Relaxed point defects in Ba2MgWO6 (Fm-3m)

Each is one defect in a periodic cell, named by the atoms that it adds and removes. Nearby atoms may have rearranged, and its site needn't be the most stable one. Unless it was free, the lattice is the bulk crystal's, which may come from another functional.

O in place of one Ba atom (Ba11Mg6O37W6, charge -3, atomic moments summing to 0.9 μB), loosely relaxed in r2SCAN:
60
Lattice="8.112 4.056 -4.056 4.056 -8.112 -4.056 -4.056 -4.056 -8.112" pbc="T T T"
Ba 5.999 -6.052 -14.158
O 2.136 -8.059 -12.185
O 6 -8.094 -12.168
Mg 4.07 -4.009 -12.158
O 4.047 -1.933 -12.222
W 4.028 -8.149 -12.115
O 4.063 -6.165 -12.146
O 8.076 -5.98 -12.091
O 6.184 -4.047 -12.129
W 0.087 -12.047 -12.04
O 0.36 -10.705 -10.699
O 4.108 -8.078 -10.22
Ba 6.09 -6.065 -10.153
O 0.008 -4.073 -10.242
O 8.15 -4.061 -10.207
Ba 2.019 -2.031 -10.161
Ba 6.144 -2.045 -10.165
O 4.07 -0.529 -10.15
Ba 2.038 -6.122 -10.12
O -0.041 -8.042 -10.027
O 4.054 -4.044 -10.037
O -2.083 -4.114 -8.173
Mg 4.108 0.033 -8.178
W 0.045 -8.158 -8.15
O 1.939 -8.08 -8.093
Mg 4.036 -8.136 -8.087
O 0.004 -6.172 -8.099
O 8.154 -6.18 -8.127
O 4.058 -5.991 -8.101
O 2.121 -4.053 -8.11
O 6.005 -4.075 -8.11
Mg -0.028 -4.046 -8.074
W 4.062 -4.041 -8.09
Mg 8.149 -4.035 -8.104
O 0.048 -1.93 -8.129
O 8.104 -1.936 -8.091
O 6.197 -0.018 -8.051
O 10.284 -3.968 -8.015
O 4.071 -2.136 -8.05
O 4.067 -4.004 -6.184
O 8.122 -0.005 -6.165
Ba 2.001 -6.112 -6.087
Ba 6.117 -6.112 -6.084
Ba 2.008 -2.036 -6.077
Ba 6.116 -2.024 -6.084
Ba 6.167 2.085 -6.062
O 4.056 -8.174 -5.993
O 0.05 -4.082 -5.981
O 8.109 -4.042 -5.982
O 4.067 -0.005 -5.991
O 4.06 -6.103 -4.579
W -0.029 -4.013 -4.088
O 4.063 -1.94 -4.058
O 2.136 0.01 -4.074
W 4.07 -0.016 -4.068
O 6.002 -0.025 -4.052
O 1.942 -4.073 -4.031
Mg 4.081 -4.13 -4.023
O 0.058 -2.123 -4.041
Ba 1.976 -2.015 -1.979

O in place of one Ba atom (Ba11Mg6O37W6, charge +1, atomic moments summing to 0.9 μB), loosely relaxed in r2SCAN:
60
Lattice="8.112 4.056 -4.056 4.056 -8.112 -4.056 -4.056 -4.056 -8.112" pbc="T T T"
W 8.127 -8.074 -16.165
Ba 6.159 -6.067 -14.187
W 4.007 -8.177 -12.362
O 2.136 -8.113 -12.234
O 6.143 -4.075 -12.201
Mg 4.044 -4.04 -12.174
O 4.033 -1.937 -12.168
O 5.918 -8.114 -12.094
O 4.031 -6.259 -12.059
O 8.081 -5.981 -12.147
Ba 6.095 -6.062 -10.168
O -0.026 -4.068 -10.249
O 8.054 -4.053 -10.245
Ba 2.05 -2.077 -10.193
Ba 6.042 -2.046 -10.215
O 3.968 -0.031 -10.23
Ba 1.984 -6.105 -10.146
O 4.049 -4.057 -10.054
O 3.874 -8.402 -10.031
O -0.027 -8.084 -10.05
W 0.038 -8.147 -8.163
O 4.062 -5.994 -8.152
Mg 8.107 -4.122 -8.193
O 0.024 -1.93 -8.205
W 8.053 -0.185 -8.176
Mg 4.086 0.038 -8.154
O -0.065 -6.172 -8.122
O 8.089 -6.196 -8.113
O -2.157 -4.069 -8.122
O 2.118 -4.065 -8.121
W 4.053 -4.051 -8.132
O 5.985 -4.052 -8.103
O 10.201 -4.077 -8.132
Mg -0.056 -4.045 -8.088
O 4.052 -2.121 -8.121
O 8.121 -2.002 -8.08
O 6.186 -0.058 -8.118
O 1.908 -8.016 -8.039
Mg 4.042 -7.971 -7.963
O 8.077 0.109 -6.259
O 4.048 -4.074 -6.186
Ba 2.034 -6.107 -6.103
Ba 6.026 -6.132 -6.064
O 8.126 -4.026 -6.066
Ba 2.08 -2.074 -6.13
Ba 6.01 -2.02 -6.08
Ba 6.063 2.035 -6.1
O 4.05 -8.141 -5.992
O 0.022 -4.138 -5.983
O 4.045 -0.007 -6.002
O -0.68 -1.605 -5.669
O -0.188 -1.913 -4.352
O 3.965 -6.184 -4.095
O 1.855 -3.973 -4.057
O 4.042 -1.95 -4.07
O 2.09 -0.017 -4.076
W 4.032 -0.017 -4.065
O 5.975 -0.022 -4.071
Mg 4.078 -4.098 -4.025
Ba 2.019 -2.044 -2.007

O in place of one Mg atom (Ba12Mg5O37W6, charge +2), loosely relaxed in r2SCAN:
60
Lattice="8.112 4.056 -4.056 4.056 -8.112 -4.056 -4.056 -4.056 -8.112" pbc="T T T"
Ba 6.102 -6.173 -14.182
W 4.006 -8.146 -12.281
O 2.109 -8.122 -12.187
O 5.969 -8.1 -12.196
O 4.048 -6.175 -12.238
W 7.858 -4.067 -12.154
O 6.068 -4.046 -12.16
O 8.136 -5.938 -12.147
Mg 3.974 -4.057 -12.141
O 4.062 -1.938 -12.107
W 4.044 -0.007 -12.124
O 4.115 -8.046 -10.348
O 8.19 -4.063 -10.282
Ba 1.987 -10.177 -10.222
O 0.04 -4.077 -10.208
Ba 2.084 -6.069 -10.134
Ba 2.034 -2.05 -10.126
Ba 5.99 -2.013 -10.116
O 4.072 0.031 -10.149
O 0.052 -8.113 -9.969
Ba 5.99 -6.189 -10.029
O 4.062 -4.015 -10.047
O 3.627 -8.509 -8.326
O 2.322 -8.239 -8.095
O 0.084 -6.249 -8.085
O 8.142 -6.186 -8.102
O 4.041 -5.871 -8.104
Mg 8.106 -4.159 -8.131
Mg 0.024 -4.039 -8.123
O 2.12 -3.996 -8.089
W 4.055 -4.019 -8.098
O 6.014 -4.016 -8.125
O 4.08 -2.055 -8.096
O 8.147 -2.031 -8.134
O -0.028 -1.929 -8.147
W 8.124 -0.241 -8.126
Mg 4.044 0.007 -8.085
O 6.259 0.059 -8.116
O -2.101 -4.068 -8.046
O 10.225 -4.051 -8.048
Ba 6.016 -6.159 -6.159
O 4.059 -4.016 -6.156
O 8.132 0.083 -6.25
Ba 2.148 -6.12 -6.142
O 8.091 -4.056 -6.054
Ba 2.042 -1.967 -6.103
Ba 6.012 -2.043 -6.055
O 4.101 0.005 -5.991
Ba 6.053 1.987 -5.989
O 4.056 -8.114 -5.852
O 0.025 -3.984 -5.938
Mg 4.062 -4.037 -4.063
O 2.231 -0.035 -4.053
O 6.039 -0.013 -4.056
O 4.039 -6.15 -4
O 1.884 -3.955 -4.045
O 4.104 -1.959 -4.029
O -0.151 -1.691 -4.035
W 4.079 -0.025 -4.031
Ba 1.995 -1.91 -2.071

O in place of one Mg atom (Ba12Mg5O37W6, charge -2), loosely relaxed in r2SCAN:
60
Lattice="8.112 4.056 -4.056 4.056 -8.112 -4.056 -4.056 -4.056 -8.112" pbc="T T T"
Ba 6.107 -6.091 -14.169
O 2.097 -8.105 -12.227
W 4.039 -8.108 -12.221
O 5.995 -8.098 -12.224
O 4.033 -6.158 -12.245
O 8.078 -5.967 -12.157
Mg 4.037 -4.041 -12.186
O 6.071 -4.041 -12.174
W 8.025 -4.026 -12.166
W 0.009 -12.118 -12.126
O 4.061 -1.902 -12.138
O 4.065 -8.069 -10.388
O 0.048 -4.065 -10.224
O 8.019 -4.056 -10.217
Ba 2.03 -2.005 -10.152
Ba 6.05 -2.022 -10.163
O 4.073 0.038 -10.166
Ba 2.056 -10.057 -10.123
O -0.088 -8.079 -10.058
Ba 2.072 -6.126 -10.092
Ba 6.005 -6.134 -10.095
O 4.035 -4.003 -10.055
O -0.008 -1.936 -8.164
O 1.729 -7.925 -8.113
O 8.144 -6.159 -8.099
O -0.15 -6.129 -8.117
O 4.061 -5.855 -8.111
Mg -0.013 -4.051 -8.107
Mg 8.101 -4.087 -8.122
O 2.106 -3.994 -8.111
W 4.05 -4.008 -8.116
O 5.988 -4.007 -8.111
O 10.23 -4.029 -8.085
O 4.079 -2.043 -8.119
O 8.13 -2.031 -8.124
W 8.156 -0.164 -8.149
Mg 4.075 0.043 -8.114
O 6.254 0.046 -8.143
O -2.105 -4.006 -8.046
Ba 2.098 -6.143 -6.167
O 4.043 -3.999 -6.171
O 8.109 -0.02 -6.221
Ba 6.045 -6.12 -6.138
O 8.098 -4.045 -6.062
Ba 2.055 -1.955 -6.131
Ba 6.063 -2.02 -6.077
Ba 6.074 2.085 -6.057
O 0.009 -4.14 -6.018
O 4.115 0.029 -6.01
O 4.112 -8.002 -5.844
O 1.963 -4.189 -4.092
Mg 4.04 -4.048 -4.055
O 0.489 -2.289 -4.145
O 4.1 -1.939 -4.055
O 2.253 0.03 -4.076
O 6.048 0.02 -4.067
O 4.05 -6.126 -3.988
O -0.626 -1.363 -3.992
W 4.09 -0.001 -4.047
Ba 1.97 -1.949 -2.042

O in place of one Mg atom (Ba12Mg5O37W6, charge -4), loosely relaxed in r2SCAN:
60
Lattice="8.112 4.056 -4.056 4.056 -8.112 -4.056 -4.056 -4.056 -8.112" pbc="T T T"
Ba 6.066 -6.218 -14.15
O 2.213 -8.166 -12.327
W 4.09 -8.161 -12.174
O 6.071 -8.146 -12.167
O 4.1 -6.206 -12.188
O 8.123 -6.003 -12.249
Mg 4.174 -4.031 -12.15
O 4.126 -1.91 -12.15
O 6.153 -4.112 -11.802
O 4.118 -8.152 -10.335
O 8.116 -4.087 -10.177
O 0.118 -4.024 -10.202
O 4.136 -0.05 -10.151
Ba 6.16 -6.077 -10.102
Ba 6.208 -2.098 -10.133
Ba 2.107 -2.024 -10.103
Ba 2.224 -10.226 -10.035
O 1.055 -8.131 -10.015
Ba 2.272 -6.051 -10.009
O 4.089 -3.951 -9.976
O -1.113 -8.029 -9.944
W -0.012 -8.102 -8.337
O -0.02 -6.159 -8.2
O 8.251 -6.17 -8.094
O 4.156 -5.855 -8.068
Mg 0.064 -4.081 -8.092
Mg 8.174 -4.08 -8.137
O -2.044 -4.024 -8.063
O 0.081 -1.992 -8.113
O 8.166 -2.014 -8.063
Mg 4.141 0.005 -8.09
O 6.242 -0.04 -8.089
O 10.299 -4.062 -8.046
W -3.994 -4.014 -8.031
O 2.164 -4.017 -8.044
W 4.119 -3.999 -8.025
O 6.06 -4.011 -8.031
O 4.115 -2.052 -8.036
O 1.849 -8.081 -7.827
O 8.173 -0.052 -6.162
Ba 6.155 2.156 -6.17
Ba 2.06 -6.168 -6.133
Ba 6.099 -6.107 -6.106
O 4.104 -4.002 -6.12
O 0.046 -4.162 -6.001
O 8.209 -4.13 -6.039
Ba 2.074 -1.988 -5.992
Ba 6.148 -2.028 -6.045
O 4.207 0.019 -5.977
O 4.108 -7.99 -5.831
O 1.979 -4.13 -4.166
O 0.087 -2.255 -4.067
O 2.342 0.018 -4.07
W 0.102 -4.123 -4.028
O 4.181 -1.938 -3.984
W 4.201 0.004 -4.025
O 6.144 -0.002 -4.023
O 4.113 -6.147 -3.888
Mg 4.085 -4.053 -3.684
Ba 1.931 -1.785 -2.088

O in place of one Mg atom (Ba12Mg5O37W6, charge +1, atomic moments summing to 0.9 μB), loosely relaxed in r2SCAN:
60
Lattice="8.112 4.056 -4.056 4.056 -8.112 -4.056 -4.056 -4.056 -8.112" pbc="T T T"
Ba 6.091 -6.181 -14.189
O 4.055 -6.15 -12.257
O 2.101 -8.113 -12.234
W 4.038 -8.114 -12.248
O 5.992 -8.086 -12.22
O 6.071 -4.046 -12.163
O 8.131 -5.944 -12.145
Mg 3.974 -4.064 -12.144
W 7.862 -4.074 -12.146
O 4.066 -1.935 -12.117
W 4.059 0.004 -12.118
O 4.036 -8.097 -10.4
O 8.171 -4.069 -10.272
Ba 2.016 -10.145 -10.223
O 0.034 -4.089 -10.217
O 4.081 0.028 -10.155
Ba 2.087 -6.092 -10.137
O 4.054 -4.017 -10.052
Ba 2.017 -2.036 -10.124
Ba 5.988 -2.014 -10.119
O 0.057 -8.108 -9.962
Ba 5.958 -6.212 -10.031
O 3.642 -8.522 -8.168
O -0.009 -1.933 -8.184
O 2.306 -8.255 -8.06
O 0.088 -6.252 -8.075
O 8.13 -6.192 -8.109
O 4.043 -5.872 -8.099
Mg 8.099 -4.159 -8.112
O 10.235 -4.056 -8.072
Mg 0.026 -4.021 -8.132
O 2.111 -4.005 -8.104
W 4.05 -4.018 -8.107
O 6.003 -4.013 -8.137
O 4.071 -2.054 -8.1
O 8.146 -2.019 -8.149
W 8.119 -0.226 -8.127
Mg 4.04 0.005 -8.089
O 6.249 0.049 -8.121
O -2.085 -4.072 -8.035
O 4.037 -4.015 -6.165
O 8.127 0.076 -6.25
Ba 2.152 -6.12 -6.141
Ba 6.048 -6.118 -6.131
O 8.103 -4.041 -6.079
Ba 2.024 -1.968 -6.11
Ba 6.025 -2.066 -6.047
O 4.098 0 -5.994
Ba 6.052 1.984 -5.988
O 0.029 -3.973 -5.94
O 4.105 -8.073 -5.839
Mg 4.075 -4.037 -4.075
O 2.23 -0.037 -4.061
O 6.039 -0.012 -4.058
O 4.036 -6.142 -3.987
O 1.884 -3.952 -4.042
O 4.098 -1.962 -4.034
O -0.139 -1.734 -3.996
W 4.082 -0.027 -4.038
Ba 1.991 -1.911 -2.07

O in place of one Mg atom (Ba12Mg5O37W6, charge -1, atomic moments summing to 0.9 μB), loosely relaxed in r2SCAN:
60
Lattice="8.112 4.056 -4.056 4.056 -8.112 -4.056 -4.056 -4.056 -8.112" pbc="T T T"
W 8.111 -8.082 -16.185
Ba 6.1 -6.106 -14.153
O 2.089 -8.116 -12.226
W 4.03 -8.118 -12.22
O 5.984 -8.106 -12.223
O 4.038 -6.166 -12.24
O 8.063 -5.975 -12.154
Mg 4.036 -4.05 -12.17
O 6.071 -4.037 -12.169
W 8.027 -4.039 -12.156
O 4.046 -1.91 -12.129
O 4.038 -8.11 -10.384
O 0.054 -4.066 -10.229
O 8.034 -4.054 -10.214
Ba 6.022 -2.036 -10.172
O 4.077 0.044 -10.17
Ba 2.017 -10.066 -10.148
O -0.101 -8.09 -10.056
Ba 2.067 -6.125 -10.104
Ba 6.005 -6.148 -10.094
O 4.039 -4.017 -10.053
Ba 2.033 -2.016 -10.146
O -0.02 -1.945 -8.174
O 1.732 -7.974 -8.142
O 8.158 -6.166 -8.111
O -0.122 -6.129 -8.087
O 4.051 -5.865 -8.113
Mg 8.09 -4.112 -8.116
O -2.113 -4.01 -8.057
Mg -0.003 -4.041 -8.112
O 2.11 -3.994 -8.107
W 4.057 -4.023 -8.121
O 5.991 -4.021 -8.115
O 10.222 -4.018 -8.077
O 4.1 -2.044 -8.12
O 8.081 -2.029 -8.131
W 8.149 -0.206 -8.139
Mg 4.062 0.037 -8.113
O 6.271 0.131 -8.136
Ba 2.113 -6.16 -6.186
O 4.038 -4.002 -6.174
Ba 2.09 -1.948 -6.173
O 8.127 0.032 -6.245
Ba 6.034 -6.128 -6.145
O 8.088 -4.055 -6.065
Ba 6.056 -2.041 -6.06
O 0.018 -4.063 -5.983
O 4.12 0.016 -6.015
Ba 6.041 2.062 -6.034
O 4.075 -8.076 -5.856
O 0.446 -2.16 -4.171
O 1.931 -4.133 -4.091
Mg 4.04 -4.049 -4.061
O 4.095 -1.946 -4.057
O 2.257 0.017 -4.072
O 6.053 0.01 -4.079
O 4.051 -6.137 -4.009
W 4.086 -0.009 -4.048
O -0.43 -1.167 -3.931
Ba 2.036 -1.964 -2.002

O in place of one W atom (Ba12Mg6O37W5, charge -2), loosely relaxed in r2SCAN:
60
Lattice="8.112 4.056 -4.056 4.056 -8.112 -4.056 -4.056 -4.056 -8.112" pbc="T T T"
Ba 6.297 -6.206 -14.326
O 3.891 -1.815 -12.336
O 2.15 -8.052 -12.203
W 4.065 -8.134 -12.195
O 4.085 -6.186 -12.18
Mg 4.08 -4.21 -12.208
O 5.974 -8.102 -12.08
O 8.07 -5.955 -12.111
O 6.163 -3.974 -12.142
Ba 1.794 -10.372 -10.362
O 4.02 -8.117 -10.253
O 0.105 -4.055 -10.265
Ba 5.974 -1.811 -10.264
O 8.102 -4.044 -10.19
Ba 2.044 -6.104 -10.137
Ba 6.065 -6.067 -10.144
O 4.049 -4.033 -10.081
Ba 2.118 -1.944 -10.14
O 0.005 -8.037 -9.996
O 3.985 -0.074 -9.962
Mg 3.992 -8.166 -8.263
O 10.29 -4.219 -8.262
O -1.826 -4.129 -8.183
W 0.011 -8.077 -8.082
O 1.943 -8.144 -8.089
O 0.114 -6.18 -8.07
O 8.1 -6.167 -8.127
O 4.038 -6.025 -8.1
Mg 0.083 -4.072 -8.101
O 2.131 -4.06 -8.125
W 4.056 -4.05 -8.1
O 5.967 -4.075 -8.115
Mg 7.956 -4.063 -8.129
O 4.05 -2.151 -8.059
O 0.056 -1.921 -8.131
O 8.164 -1.949 -8.086
Mg 4.029 -0.016 -8.056
O 6.206 -0.029 -8.053
O 4.045 -4.002 -6.203
Ba 6.011 1.964 -6.186
Ba 2.012 -2.018 -6.061
Ba 6.109 -2.033 -6.099
O 8.137 0.011 -6.142
Ba 2.111 -6.087 -5.98
O 8.159 -4.063 -6.028
O 4.032 -0.005 -5.988
O 3.918 -8.267 -5.942
Ba 5.928 -6.238 -5.867
O 0.069 -4.053 -5.946
O 7.743 3.641 -4.422
O 3.997 -5.885 -4.106
O -0.027 -2.109 -4.051
O 4.067 -1.914 -4.058
O 6.012 0.008 -4.105
W 0.03 -4.045 -4.032
O 1.93 -3.953 -4.018
Mg 4.044 -3.979 -4.043
O 2.103 -0.003 -4.018
W 4.065 0.03 -4.032
Ba 2.044 -1.951 -1.94

O in place of one W atom (Ba12Mg6O37W5, charge -4), loosely relaxed in r2SCAN:
60
Lattice="8.112 4.056 -4.056 4.056 -8.112 -4.056 -4.056 -4.056 -8.112" pbc="T T T"
Ba 6.31 -6.226 -14.34
W 4.062 -8.111 -12.172
O 4.081 -6.154 -12.159
Mg 4.067 -4.131 -12.224
O 6.169 -4.007 -12.161
O 4.051 -2.097 -12.181
O 5.98 -8.073 -12.068
O 2.143 -8.026 -12.147
O 8.086 -5.958 -12.106
Ba 1.793 -10.367 -10.349
O 0.106 -4.062 -10.264
Ba 5.967 -1.792 -10.285
O 4.031 -8.094 -10.222
O 8.065 -4.05 -10.222
Ba 2.176 -1.854 -10.214
Ba 2.047 -6.094 -10.122
Ba 6.057 -6.055 -10.148
O 4.054 -4.041 -10.057
O -0.021 -8.016 -10.014
O 4.027 -0.036 -9.93
Mg 3.993 -8.178 -8.205
W -0.005 -8.073 -8.098
O 1.921 -8.146 -8.131
O 0.114 -6.173 -8.076
O 8.063 -6.192 -8.138
O 4.042 -5.994 -8.123
O -1.786 -4.082 -8.142
Mg 0.122 -4.065 -8.088
O 5.981 -4.067 -8.108
Mg 8.012 -4.067 -8.137
O 10.002 -4.075 -8.07
O 2.144 -4.046 -8.122
W 4.066 -4.05 -8.102
O 4.059 -2.135 -8.052
O 0.076 -1.898 -8.096
O 8.111 -1.942 -8.102
O 6.202 -0.017 -8.055
Mg 4.054 0.005 -8.03
O 4.089 -8.149 -6.216
O 4.051 -4.005 -6.189
O 8.137 -0.027 -6.175
Ba 6.052 2.002 -6.168
Ba 2.025 -2.03 -6.062
Ba 6.103 -2.031 -6.101
O 0.097 -4.08 -5.967
O 8.089 -4.04 -5.973
O 4.059 -0.002 -5.996
Ba 2.179 -6.205 -5.905
Ba 5.922 -6.259 -5.846
O 7.509 3.373 -4.657
O 4.041 -5.866 -4.072
W 0.032 -4.062 -4.053
O -0.039 -2.139 -4.11
O 4.056 -1.925 -4.062
O 2.125 -0.029 -4.085
O 5.995 -0.031 -4.115
O 1.935 -3.968 -4.018
Mg 4.037 -3.958 -4.022
W 4.059 0.022 -4.032
Ba 1.957 -1.886 -1.894

O in place of one W atom (Ba12Mg6O37W5, charge -6), loosely relaxed in r2SCAN:
60
Lattice="8.112 4.056 -4.056 4.056 -8.112 -4.056 -4.056 -4.056 -8.112" pbc="T T T"
Ba 6.05 -6.034 -14.467
O 7.678 -7.707 -13.742
O 4.075 -2.316 -12.284
W 4.063 -8.135 -12.184
O 2.128 -8.032 -12.159
O 4.069 -6.165 -12.198
Mg 4.086 -4.18 -12.235
O 6.209 -4.179 -12.228
O 5.951 -8.065 -11.967
O 8.213 -5.974 -11.957
O 4.389 -0.296 -10.69
Ba 1.781 -10.379 -10.425
Ba 6.103 -2.01 -10.386
Ba 2.312 -1.778 -10.438
O 0.139 -4.033 -10.279
O 8.027 -3.999 -10.25
O 3.976 -8.065 -10.225
Ba 6.092 -6.072 -10.154
Ba 2.023 -6.117 -10.143
O 4.093 -4.112 -10.068
O -0.012 -8.114 -10.042
Mg 4.007 -8.157 -8.234
O 1.941 -8.124 -8.187
O 8.046 -6.215 -8.166
O 4.055 -5.952 -8.165
O -1.72 -4.058 -8.248
O 2.152 -4.022 -8.161
Mg 8.006 -4.042 -8.152
O 4.081 -2.088 -8.168
O 7.997 -1.921 -8.182
O 6.139 0.006 -8.191
W 0.04 -8.156 -8.128
O 0.105 -6.211 -8.14
Mg 0.15 -4.082 -8.142
O 5.989 -4.057 -8.108
W 4.059 -4.033 -8.146
O 9.895 -4.044 -8.126
O 0.084 -1.902 -8.096
Mg 4.125 0.03 -7.914
O 4.072 -8.127 -6.344
O 8.054 -0.067 -6.28
O 4.044 -3.935 -6.225
Ba 2.015 -2.034 -6.084
Ba 6.1 -2.032 -6.115
O 0.093 -4.099 -6.047
O 8.068 -4.054 -5.966
O 4.116 -0.082 -5.987
Ba 2.22 -6.311 -5.891
Ba 5.854 -6.308 -5.897
Ba 6.304 2.238 -5.919
O -0.083 -2.131 -4.213
O 2.146 -0.047 -4.158
O 4.019 -5.838 -4.107
W -0.056 -4.031 -4.142
O 1.878 -3.953 -4.08
O 5.993 -0.106 -4.113
Mg 4.009 -3.952 -4.038
O 4.033 -1.954 -4.03
W 4.075 0.006 -4.035
Ba 1.831 -1.854 -1.843

O in place of one W atom (Ba12Mg6O37W5, charge -1, atomic moments summing to 0.8 μB), loosely relaxed in r2SCAN:
60
Lattice="8.112 4.056 -4.056 4.056 -8.112 -4.056 -4.056 -4.056 -8.112" pbc="T T T"
Ba 6.293 -6.198 -14.323
O 3.889 -1.81 -12.335
O 2.157 -8.055 -12.206
W 4.072 -8.129 -12.202
O 4.091 -6.189 -12.189
Mg 4.073 -4.214 -12.207
O 5.993 -8.112 -12.124
O 8.071 -5.948 -12.125
O 6.158 -3.98 -12.149
Ba 1.851 -10.279 -10.279
O 4.039 -8.118 -10.259
Ba 6.067 -6.076 -10.153
O 0.047 -4.05 -10.239
O 8.104 -4.036 -10.196
Ba 6 -1.876 -10.212
Ba 2.036 -6.095 -10.134
O 4.05 -4.035 -10.081
Ba 2.103 -1.966 -10.143
O 0.005 -8.036 -9.999
O 4.046 -0.051 -9.99
Mg 4.002 -8.157 -8.264
O 10.313 -4.215 -8.266
O -1.885 -4.122 -8.157
W -0.001 -8.071 -8.082
O 1.936 -8.122 -8.094
O 0.057 -6.155 -8.075
O 8.099 -6.17 -8.122
O 4.041 -6.024 -8.097
O 2.13 -4.06 -8.124
W 4.054 -4.053 -8.103
O 5.968 -4.077 -8.118
Mg 7.958 -4.07 -8.13
Mg 0.087 -4.045 -8.082
O 4.054 -2.149 -8.073
O 8.161 -1.955 -8.094
O 0.043 -1.925 -8.128
Mg 4.048 -0.024 -8.052
O 6.206 -0.033 -8.053
O 4.049 -4.011 -6.203
Ba 6.006 1.958 -6.185
Ba 2.02 -2.022 -6.065
Ba 6.104 -2.034 -6.094
O 8.135 0.003 -6.146
Ba 2.099 -6.083 -5.999
O 0.055 -4.051 -5.951
O 8.159 -4.07 -6.035
O 4.026 -0.007 -5.978
O 3.915 -8.264 -5.919
Ba 5.952 -6.187 -5.922
O 7.724 3.645 -4.439
O 4.048 -5.914 -4.087
O -0.022 -2.114 -4.051
O 5.997 0.003 -4.078
W 0.026 -4.054 -4.034
O 1.938 -3.985 -4.018
Mg 4.06 -3.982 -4.049
O 4.058 -1.917 -4.048
O 2.094 -0.003 -4.016
W 4.053 0.023 -4.027
Ba 2.022 -1.99 -1.977

O in place of one W atom (Ba12Mg6O37W5, charge -3, atomic moments summing to 0.9 μB), loosely relaxed in r2SCAN:
60
Lattice="8.112 4.056 -4.056 4.056 -8.112 -4.056 -4.056 -4.056 -8.112" pbc="T T T"
Ba 6.27 -6.171 -14.303
W 4.051 -8.121 -12.183
O 2.138 -8.046 -12.189
O 4.083 -6.167 -12.18
Mg 4.059 -4.156 -12.199
O 3.823 -1.919 -12.189
O 5.978 -8.099 -12.08
O 8.065 -5.957 -12.124
O 6.147 -3.964 -12.132
Ba 1.815 -10.339 -10.35
O 4.028 -8.1 -10.253
O 0.081 -4.063 -10.269
Ba 5.99 -1.845 -10.257
Ba 6.076 -6.054 -10.16
O 8.141 -4.054 -10.203
Ba 2.031 -6.092 -10.148
O 4.047 -3.996 -10.082
Ba 2.072 -1.981 -10.083
O -0.065 -8.009 -10.019
O 4.002 -0.041 -9.94
O 1.901 -8.151 -8.21
Mg 4.002 -8.159 -8.248
O 4.04 -5.972 -8.194
W -0.004 -8.064 -8.113
O 0.113 -6.175 -8.07
O 8.111 -6.165 -8.129
O 10.255 -4.282 -8.117
O -1.838 -4.132 -8.112
Mg 0.087 -4.089 -8.082
W 4.068 -4.051 -8.116
O 5.983 -4.056 -8.125
Mg 7.986 -4.079 -8.118
O 2.134 -4.043 -8.13
O 4.052 -2.128 -8.055
O 8.187 -1.975 -8.073
O 0.049 -1.917 -8.107
O 6.212 -0.047 -8.074
Mg 4.052 -0.002 -8.018
O 4.01 -8.167 -6.328
O 4.049 -4.034 -6.208
O 8.139 0.03 -6.16
Ba 6.138 2.072 -6.196
Ba 2.031 -2.033 -6.065
Ba 6.105 -2.022 -6.102
Ba 2.2 -6.217 -5.964
O 0.089 -4.122 -5.97
O 8.15 -4.052 -6.006
O 4.096 0.018 -6.004
Ba 5.863 -6.325 -5.852
O -0.036 -2.158 -4.169
W 0.046 -4.067 -4.067
O 4.07 -1.914 -4.078
O 2.156 0 -4.133
W 4.08 0.038 -4.057
O 6.021 -0.017 -4.099
O 7.637 3.572 -4.055
O 3.993 -5.896 -4.045
O 1.937 -3.961 -4.026
Mg 4.027 -3.971 -4.031
Ba 1.907 -1.849 -1.931

O in place of one W atom (Ba12Mg6O37W5, charge -5, atomic moments summing to 0.9 μB), loosely relaxed in r2SCAN:
60
Lattice="8.112 4.056 -4.056 4.056 -8.112 -4.056 -4.056 -4.056 -8.112" pbc="T T T"
Ba 6.098 -6.072 -14.428
W 4.064 -8.119 -12.202
O 4.084 -6.16 -12.197
Mg 4.085 -4.162 -12.205
O 6.2 -4.134 -12.214
O 4.049 -2.274 -12.202
O 5.987 -8.066 -12.097
O 2.14 -8.018 -12.14
O 8.161 -5.993 -12.106
O 4.396 -0.318 -10.989
Ba 1.874 -10.262 -10.368
Ba 2.173 -1.875 -10.383
O 0.079 -4.055 -10.267
O 8.047 -4.057 -10.261
Ba 6.125 -2.027 -10.309
O 4.034 -8.075 -10.241
Ba 6.102 -6.081 -10.168
Ba 2.024 -6.099 -10.139
O 4.082 -4.12 -10.066
O -0.024 -8.043 -10.047
O 3.781 0.26 -9.862
O 1.934 -8.144 -8.206
Mg 4.019 -8.149 -8.223
O 4.051 -5.96 -8.161
O -1.748 -4.049 -8.154
O 2.144 -4.02 -8.164
O 4.074 -2.092 -8.182
O 8.014 -1.916 -8.152
O 6.146 0.009 -8.202
W 0.029 -8.138 -8.142
O 0.104 -6.205 -8.101
O 8.023 -6.217 -8.134
Mg 0.143 -4.089 -8.104
O 5.983 -4.052 -8.121
Mg 8 -4.058 -8.129
O 9.888 -4.071 -8.075
W 4.056 -4.046 -8.142
O 0.08 -1.898 -8.105
Mg 4.113 0.027 -7.967
O 4.067 -8.131 -6.327
O 4.045 -3.95 -6.225
O 8.059 -0.037 -6.245
Ba 2.021 -2.034 -6.095
Ba 6.088 -2.01 -6.116
O 0.109 -4.092 -6.023
O 8.027 -4.056 -5.973
O 4.097 -0.037 -6.005
Ba 2.228 -6.32 -5.851
Ba 5.843 -6.292 -5.88
Ba 6.271 2.24 -5.915
O -0.074 -2.128 -4.194
O 2.133 -0.053 -4.156
O 4.045 -5.83 -4.05
W -0.034 -4.028 -4.118
O 4.032 -1.944 -4.062
O 5.977 -0.083 -4.093
O 1.887 -3.953 -4.048
Mg 4.006 -3.944 -4.031
W 4.051 0.003 -4.043
Ba 1.826 -1.849 -1.829
